Relaxed structures from a DFT study of Te on As's site at the Ga core of the 90° Shockley partial in GaAs (F-43m)

They can include metastable forms and reference structures, such as a clean host or a free molecule. Learned potentials proposed many of the starting structures, and made any amorphous part.

The defect in the dipole's cell (As287Ga288Te, charge +1), relaxed in r2SCAN:
576
Lattice="19.6274 -19.6999 0.0151 21.968 19.6999 -0.0305 0 0 16.0337" pbc="T T T"
As 20.424 -16.821 0.011
Ga 22.714 -15.99 0.013
As 15.678 -13.529 0.011
As 22.62 -13.535 0.008
Ga 18 -12.707 0.012
As 10.986 -10.26 0.031
As 17.97 -10.248 0.008
Ga 20.291 -9.433 0.006
As 20.328 -6.975 0.006
As 27.201 -6.993 -0.002
Ga 22.646 -6.153 0.002
Ga 29.504 -6.205 0.018
Ga 8.579 -6.125 0.029
Ga 15.713 -6.139 0.001
As 15.856 -3.684 0.007
As 22.77 -3.693 0.001
As 29.561 -3.747 0.012
Ga 3.766 -2.861 0.038
Ga 18.213 -2.864 0.005
Ga 25.089 -2.865 -0.007
As 18.547 -0.421 0.002
Ga 1.088 0.421 0.025
As 35.442 2.827 0.004
As 21.148 2.872 -0.004
As 14.364 3.003 -0.01
Ga 23.477 3.707 -0.006
Ga 37.752 3.713 -0.011
Ga 16.648 3.753 -0.001
As 30.602 6.103 0.033
As 16.712 6.186 0.005
As 23.583 6.162 -0.002
Ga 19.005 6.99 -0.002
Ga 25.911 6.973 0.003
Ga 32.939 6.951 0.003
As 12.133 9.41 -0.014
As 19.02 9.436 0.003
As 25.943 9.435 0
Ga 14.428 10.203 0.026
Ga 21.315 10.262 -0.005
Ga 28.268 10.251 0.014
As 21.272 12.717 -0.009
As 28.237 12.719 0.003
Ga 16.683 13.462 -0.009
Ga 23.571 13.541 -0.008
As 23.443 15.996 -0.014
Ga 18.839 16.8 -0.019
As 8.502 -3.662 0.052
As 3.43 -0.411 0.085
Ga 7.909 0.423 0.078
Ga 30.586 3.617 0.086
As 14.401 12.642 0.068
Ga 31.869 -3.019 0.215
Ga 13.899 0.623 0.268
As 32.426 -0.629 0.725
Ga 11.655 0.616 1.303
As 34.718 -0.618 1.741
Ga 12.179 -6.047 1.944
As 12.243 -3.564 1.852
As 28.792 -0.477 1.949
Ga 24.335 0.426 1.932
As 10.973 2.933 1.895
Ga 8.703 7.01 1.944
As 16.977 -16.813 2.012
Ga 19.281 -15.981 2.017
As 19.168 -13.53 2.012
As 26.044 -13.502 1.988
Ga 14.471 -12.743 2.017
Ga 21.474 -12.712 2.01
As 14.468 -10.259 2.011
As 21.44 -10.259 2.007
As 28.305 -10.26 1.987
Ga 30.614 -9.511 2
Ga 9.814 -9.391 2.032
Ga 16.804 -9.432 2.015
Ga 23.742 -9.434 2.005
As 30.604 -7.084 2.007
As 16.845 -6.964 2.02
As 23.771 -6.983 2.004
As 9.828 -6.896 2.02
Ga 19.184 -6.151 2.012
Ga 26.076 -6.177 2
As 5.011 -3.667 2.03
As 19.318 -3.692 2.02
As 26.169 -3.72 1.997
Ga 35.099 -3.037 2.008
Ga 21.654 -2.857 2.003
Ga 28.471 -2.935 2.012
Ga 14.695 -2.801 1.979
As 21.981 -0.41 1.984
Ga 17.512 0.415 2.03
Ga 39.26 0.434 1.973
As 4.234 2.878 1.999
As 17.722 2.871 2.003
As 24.641 2.873 1.987
Ga 34.152 3.573 2.01
Ga 20.025 3.7 2.003
Ga 27.011 3.669 1.998
Ga 6.488 3.76 1.964
Ga 13.216 3.823 1.968
As 27.089 6.139 2.001
As 34.101 6.073 1.998
As 13.272 6.239 2
As 20.129 6.154 2.002
Ga 29.435 6.941 2.042
Ga 15.576 6.984 2.01
Ga 22.436 6.986 2.003
As 15.579 9.418 2.025
As 22.469 9.445 2.001
As 29.461 9.431 2.017
Ga 17.868 10.239 2.008
Ga 24.782 10.27 2.003
As 17.826 12.686 2.007
As 24.752 12.732 1.998
Ga 20.108 13.523 1.997
Ga 27.066 13.572 2.009
As 19.989 15.976 1.987
Ga 22.262 16.819 1.988
As 21.945 19.275 1.988
Ga 32.887 -6.306 2.115
Ga 7.33 -2.784 2.089
As 15.219 -0.394 2.058
Ga 4.636 0.432 2.069
As 31.708 2.771 2.139
As 32.85 -3.874 2.239
As 7.021 -0.332 2.208
Ga 31.034 0.396 2.455
As 11.761 -0.356 3.632
Ga 11.195 -2.74 3.913
As 38.065 -0.429 3.914
Ga 27.649 0.404 3.903
Ga 35.684 0.415 3.879
Ga 9.859 3.805 3.923
As 9.847 6.234 3.94
As 20.435 -16.82 4.018
Ga 22.726 -15.99 4.021
As 15.675 -13.541 4.015
As 22.616 -13.542 4.014
Ga 17.998 -12.716 4.014
Ga 24.907 -12.719 4.007
As 10.981 -10.26 4.027
As 17.973 -10.258 4.013
As 24.865 -10.275 4.007
Ga 27.16 -9.48 3.997
Ga 13.305 -9.385 4.006
Ga 20.292 -9.44 4.011
As 20.331 -6.984 4.01
As 27.158 -7.047 4.004
As 13.324 -6.894 3.984
Ga 29.467 -6.337 4.011
Ga 22.645 -6.156 4.006
Ga 15.685 -6.106 4.02
Ga 8.667 -5.999 4.029
As 29.459 -3.922 4.001
As 36.226 -3.77 4.032
As 22.769 -3.7 4.002
As 15.784 -3.64 4.028
As 8.699 -3.491 4.034
Ga 3.768 -2.872 4.02
Ga 25.081 -2.877 3.998
Ga 18.171 -2.845 4.016
As 3.433 -0.419 4.019
As 25.352 -0.423 3.972
Ga 1.115 0.426 3.995
Ga 14.062 0.402 4.044
Ga 20.882 0.422 4.021
As 28.151 2.828 4.025
As 14.29 2.873 3.954
As 21.16 2.873 4.002
As 35.412 2.857 3.996
As 7.574 3.002 3.989
Ga 16.586 3.685 4
Ga 23.491 3.703 3.995
Ga 37.749 3.701 3.978
As 16.683 6.139 4.011
As 23.597 6.165 4
Ga 32.939 6.944 4.009
Ga 12.137 7.017 4.002
Ga 18.982 6.961 4.005
Ga 25.926 6.987 4.002
As 12.128 9.443 4.009
As 19.009 9.413 4.007
As 25.967 9.458 4.001
Ga 14.437 10.192 4.037
Ga 21.304 10.249 4.005
Ga 28.296 10.301 4.011
As 21.264 12.705 4.001
As 28.302 12.787 4
Ga 16.682 13.479 4.019
Ga 23.561 13.534 3.997
As 23.442 15.988 3.988
Ga 18.836 16.819 3.981
As 18.533 -0.404 4.073
Ga 30.569 3.61 4.133
As 30.596 6.097 4.073
As 14.418 12.621 4.079
Ga 31.667 -3.046 4.243
Ga 8.067 0.615 4.289
As 31.153 -0.641 4.772
Ga 10.309 0.607 5.319
As 28.852 -0.625 5.762
As 34.772 -0.481 5.928
Ga 39.239 0.422 5.928
As 10.944 2.926 5.903
As 16.954 -16.822 6.016
Ga 19.266 -15.993 6.019
As 19.158 -13.538 6.022
As 26.043 -13.5 6.024
Ga 14.508 -12.701 6.019
Ga 21.467 -12.721 6.019
As 21.431 -10.266 6.018
As 28.308 -10.261 6.001
As 14.486 -10.232 6.004
Ga 30.609 -9.485 6.029
Ga 9.815 -9.395 6.029
Ga 16.819 -9.423 6.014
Ga 23.734 -9.445 6.01
As 30.601 -7.056 6.038
As 16.858 -6.963 6.007
As 23.757 -6.996 6.013
As 9.827 -6.9 6.028
Ga 19.194 -6.151 6.012
Ga 26.061 -6.206 6.011
Ga 12.175 -6.048 6.008
As 26.13 -3.76 6.011
As 4.987 -3.697 6.013
As 19.33 -3.697 6.003
As 12.232 -3.56 6.005
Ga 28.427 -3.03 5.986
Ga 21.664 -2.863 6.006
Ga 35.071 -2.945 6.019
Ga 7.291 -2.802 5.995
As 21.996 -0.417 6.016
Ga 24.313 0.438 5.997
As 4.231 2.882 6.013
As 17.702 2.867 6.009
As 24.624 2.883 6.008
Ga 13.236 3.715 5.967
Ga 20.02 3.689 6.003
Ga 26.978 3.698 6.001
Ga 34.232 3.689 6.037
Ga 6.494 3.763 6.014
As 20.125 6.147 6.008
As 13.258 6.163 5.989
As 27.078 6.159 6.013
As 34.155 6.152 6.009
Ga 8.709 7.002 5.961
Ga 15.556 6.958 6.016
Ga 22.435 6.975 6.004
Ga 29.42 6.97 6.048
As 15.573 9.399 6.038
As 22.466 9.434 6.006
As 29.455 9.449 6.021
Ga 17.866 10.219 6.011
Ga 24.779 10.256 6.004
As 17.833 12.665 6.01
As 24.743 12.716 5.998
Ga 20.108 13.529 6.002
Ga 27.054 13.549 5.992
As 19.991 15.986 5.988
Ga 22.268 16.829 5.985
As 21.963 19.288 5.964
Ga 32.896 -6.294 6.093
Ga 14.651 -2.775 6.054
As 6.742 -0.395 6.092
Ga 4.46 0.422 6.053
Ga 17.34 0.423 6.068
As 32.862 -3.86 6.174
As 14.945 -0.328 6.191
As 31.907 2.823 6.152
Ga 32.547 0.441 6.461
As 10.196 -0.372 7.635
Ga 10.815 -2.75 7.901
As 25.512 -0.422 7.938
Ga 27.903 0.416 7.897
Ga 35.924 0.391 7.883
Ga 9.878 3.777 7.921
As 20.424 -16.821 8.026
Ga 22.714 -15.99 8.023
As 15.678 -13.529 8.027
As 22.62 -13.535 8.023
Ga 18 -12.707 8.028
Ga 24.905 -12.681 8.017
As 10.985 -10.26 8.03
As 17.97 -10.248 8.024
As 24.878 -10.238 8.017
Ga 13.318 -9.418 8.013
Ga 20.291 -9.433 8.022
Ga 27.182 -9.441 8.005
As 20.328 -6.975 8.021
As 27.201 -6.993 8.016
As 13.36 -6.942 7.986
Ga 22.646 -6.153 8.019
Ga 29.504 -6.204 8.035
Ga 8.58 -6.123 8.025
Ga 15.713 -6.139 8.015
As 36.22 -3.796 8.005
As 8.503 -3.661 8.005
As 15.859 -3.684 7.996
As 22.77 -3.693 8.016
As 29.561 -3.747 8.029
Ga 3.772 -2.86 8.012
Ga 18.215 -2.864 8.011
Ga 25.089 -2.865 8.009
As 18.548 -0.42 8.014
As 38.219 -0.435 7.966
Ga 1.089 0.421 8.036
Ga 20.867 0.424 7.999
As 35.442 2.827 8.02
As 7.631 2.893 7.995
As 21.148 2.872 8.011
As 28.187 2.855 7.982
As 14.368 3.007 8.003
Ga 23.477 3.707 8.01
Ga 37.752 3.713 8.004
Ga 16.651 3.755 8.014
As 30.601 6.103 8.046
As 9.842 6.208 7.959
As 16.713 6.188 8.021
As 23.583 6.162 8.014
Ga 12.141 6.981 7.99
Ga 19.006 6.992 8.014
Ga 25.911 6.973 8.018
Ga 32.939 6.951 8.014
As 12.133 9.41 8.002
As 19.021 9.437 8.019
As 25.943 9.435 8.014
Ga 14.428 10.203 8.042
Ga 21.316 10.263 8.01
Ga 28.268 10.252 8.025
As 21.273 12.718 8.007
As 28.238 12.719 8.004
Ga 16.683 13.462 8.008
Ga 23.572 13.542 8.002
As 23.447 15.997 7.99
Ga 18.839 16.8 7.997
As 3.431 -0.41 8.089
Ga 7.906 0.423 8.059
Ga 30.586 3.617 8.102
As 14.401 12.642 8.085
Ga 31.869 -3.019 8.233
Ga 13.914 0.625 8.274
As 32.426 -0.629 8.742
Ga 11.667 0.63 9.289
As 12.296 -3.572 9.822
As 34.719 -0.618 9.758
Ga 7.221 -2.73 9.917
Ga 24.334 0.425 9.948
As 10.977 2.936 9.907
As 16.977 -16.813 10.028
Ga 19.28 -15.981 10.032
As 19.168 -13.53 10.029
As 26.045 -13.508 10.006
Ga 14.471 -12.745 10.033
Ga 21.474 -12.712 10.026
As 14.469 -10.261 10.025
As 21.439 -10.258 10.023
As 28.305 -10.261 10.005
Ga 30.614 -9.512 10.017
Ga 9.821 -9.417 10.038
Ga 16.805 -9.432 10.031
Ga 23.742 -9.434 10.023
As 30.604 -7.085 10.024
As 16.847 -6.963 10.034
As 23.77 -6.983 10.022
As 9.844 -6.92 10.006
Ga 19.186 -6.15 10.027
Ga 26.075 -6.177 10.017
Ga 12.201 -6.058 9.965
As 4.966 -3.681 10.033
As 19.317 -3.691 10.031
As 26.168 -3.72 10.014
Ga 35.1 -3.037 10.025
Ga 21.654 -2.857 10.017
Ga 28.47 -2.935 10.03
Ga 14.742 -2.799 9.978
As 28.792 -0.477 9.965
As 21.981 -0.409 10
Ga 17.522 0.419 10.045
Ga 39.261 0.434 9.989
As 4.23 2.884 10.014
As 17.726 2.874 10.019
As 24.641 2.872 10.003
Ga 34.153 3.572 10.025
Ga 20.029 3.701 10.019
Ga 27.011 3.667 10.014
Ga 6.49 3.753 9.977
Ga 13.22 3.827 9.98
As 27.088 6.136 10.017
As 34.101 6.073 10.011
As 13.273 6.242 10.016
As 20.13 6.155 10.019
Ga 8.704 7.008 9.96
Ga 15.578 6.986 10.025
Ga 22.437 6.986 10.018
As 15.58 9.42 10.042
As 22.468 9.444 10.017
As 29.461 9.425 10.029
Ga 17.869 10.24 10.024
Ga 24.781 10.266 10.016
As 17.827 12.687 10.024
As 24.75 12.729 10.012
Ga 20.11 13.524 10.013
Ga 27.066 13.556 10.003
As 19.993 15.977 10.001
Ga 22.268 16.821 9.996
As 21.948 19.277 10.002
Ga 32.887 -6.306 10.132
As 15.23 -0.387 10.071
Ga 4.62 0.442 10.074
Ga 29.435 6.936 10.057
As 7.01 -0.304 10.204
As 31.708 2.771 10.155
As 32.85 -3.875 10.257
Ga 31.033 0.395 10.472
As 11.799 -0.291 11.646
Ga 11.512 -2.675 11.926
As 38.067 -0.429 11.931
Ga 27.648 0.403 11.919
Ga 35.684 0.415 11.896
Ga 9.858 3.798 11.938
As 20.432 -16.82 12.035
Ga 22.722 -15.988 12.038
As 15.675 -13.541 12.032
As 22.615 -13.54 12.031
Ga 17.998 -12.717 12.031
Ga 24.908 -12.723 12.024
As 10.984 -10.267 12.044
As 17.972 -10.258 12.03
As 24.865 -10.277 12.024
Ga 27.16 -9.481 12.014
Ga 13.309 -9.396 12.022
Ga 20.292 -9.44 12.028
As 20.331 -6.983 12.026
As 27.158 -7.048 12.021
As 13.338 -6.903 12
Ga 29.466 -6.338 12.028
Ga 8.664 -6.213 12.045
Ga 22.644 -6.155 12.023
Ga 15.698 -6.106 12.037
As 29.459 -3.922 12.017
As 36.229 -3.77 12.049
As 22.766 -3.699 12.019
As 15.797 -3.639 12.046
Ga 3.754 -2.857 12.036
Ga 25.079 -2.877 12.015
Ga 18.181 -2.844 12.033
As 3.433 -0.408 12.036
As 25.351 -0.424 11.989
Ga 1.111 0.427 12.013
Ga 20.885 0.422 12.038
As 28.15 2.827 12.041
As 14.302 2.894 11.971
As 21.16 2.873 12.019
As 35.412 2.858 12.013
As 7.574 2.985 12.004
Ga 16.599 3.696 12.018
Ga 23.491 3.7 12.012
Ga 37.749 3.701 11.995
As 16.687 6.147 12.028
As 9.846 6.228 11.956
As 23.594 6.161 12.017
Ga 32.941 6.938 12.025
Ga 12.137 7.014 12.018
Ga 18.986 6.965 12.022
Ga 25.923 6.977 12.019
As 12.127 9.44 12.025
As 19.011 9.416 12.024
As 25.957 9.446 12.018
Ga 21.306 10.251 12.022
Ga 28.287 10.268 12.028
As 21.266 12.707 12.017
As 28.268 12.756 12.017
Ga 16.683 13.479 12.036
Ga 23.564 13.533 12.014
As 23.438 15.988 12.004
Ga 18.84 16.819 11.997
Te 8.713 -3.478 12.06
As 18.536 -0.402 12.091
Ga 14.103 0.433 12.063
Ga 30.569 3.608 12.15
As 30.596 6.095 12.09
Ga 14.436 10.191 12.054
As 14.419 12.62 12.095
Ga 31.667 -3.047 12.26
Ga 8.083 0.596 12.304
As 31.153 -0.642 12.788
Ga 10.319 0.596 13.358
As 28.851 -0.625 13.779
As 34.772 -0.481 13.944
Ga 39.239 0.422 13.945
As 10.941 2.923 13.921
As 16.954 -16.822 14.034
Ga 19.265 -15.993 14.038
As 19.158 -13.538 14.039
As 26.044 -13.508 14.04
Ga 14.508 -12.703 14.037
Ga 21.466 -12.721 14.037
As 21.431 -10.266 14.035
As 28.308 -10.264 14.017
As 14.487 -10.234 14.024
Ga 30.609 -9.487 14.046
Ga 16.82 -9.423 14.032
Ga 23.733 -9.445 14.026
As 16.861 -6.963 14.028
As 23.756 -6.996 14.029
Ga 19.196 -6.15 14.03
Ga 26.061 -6.206 14.027
Ga 12.197 -6.061 14.021
As 26.129 -3.76 14.027
As 4.931 -3.714 14.047
As 19.328 -3.696 14.026
Ga 28.426 -3.03 14.002
Ga 21.663 -2.863 14.026
Ga 35.072 -2.945 14.035
As 21.996 -0.417 14.034
Ga 24.313 0.437 14.015
As 4.226 2.889 14.032
As 17.705 2.87 14.028
As 24.624 2.882 14.025
Ga 13.236 3.715 13.988
Ga 20.022 3.689 14.021
Ga 26.978 3.695 14.019
Ga 6.497 3.753 14.034
As 20.125 6.148 14.026
As 13.257 6.162 14.007
As 27.077 6.157 14.031
As 34.154 6.152 14.029
Ga 8.709 6.999 13.978
Ga 15.556 6.958 14.034
Ga 22.435 6.974 14.022
As 22.464 9.432 14.024
As 29.455 9.443 14.042
Ga 17.866 10.219 14.028
Ga 24.777 10.251 14.024
As 17.834 12.665 14.027
As 24.739 12.711 14.018
Ga 20.109 13.529 14.02
Ga 27.053 13.531 14.031
As 19.994 15.987 14.006
Ga 22.271 16.83 14.009
As 21.964 19.289 13.983
Ga 9.822 -9.422 14.057
As 30.601 -7.057 14.055
As 9.844 -6.926 14.075
Ga 32.896 -6.294 14.109
As 12.279 -3.567 14.064
Ga 14.694 -2.77 14.088
As 6.732 -0.356 14.13
Ga 4.441 0.433 14.081
Ga 17.346 0.426 14.089
Ga 34.232 3.689 14.055
Ga 29.42 6.964 14.067
As 15.572 9.399 14.055
As 32.863 -3.86 14.19
Ga 7.163 -2.753 14.217
As 14.952 -0.32 14.215
As 31.907 2.823 14.169
Ga 32.547 0.441 14.478
As 10.195 -0.379 15.662
Ga 10.815 -2.755 15.941
Ga 27.903 0.416 15.914
Ga 35.924 0.391 15.899
Ga 9.879 3.776 15.944
Ga 24.905 -12.681 16.032
As 24.878 -10.238 16.031
Ga 13.318 -9.418 16.033
Ga 27.182 -9.441 16.021
As 13.36 -6.943 16.012
As 36.22 -3.796 16.022
As 25.512 -0.423 15.955
As 38.219 -0.436 15.983
Ga 20.866 0.424 16.018
As 7.632 2.893 16.02
As 28.187 2.855 16
As 9.842 6.207 15.977
Ga 12.14 6.98 16.009
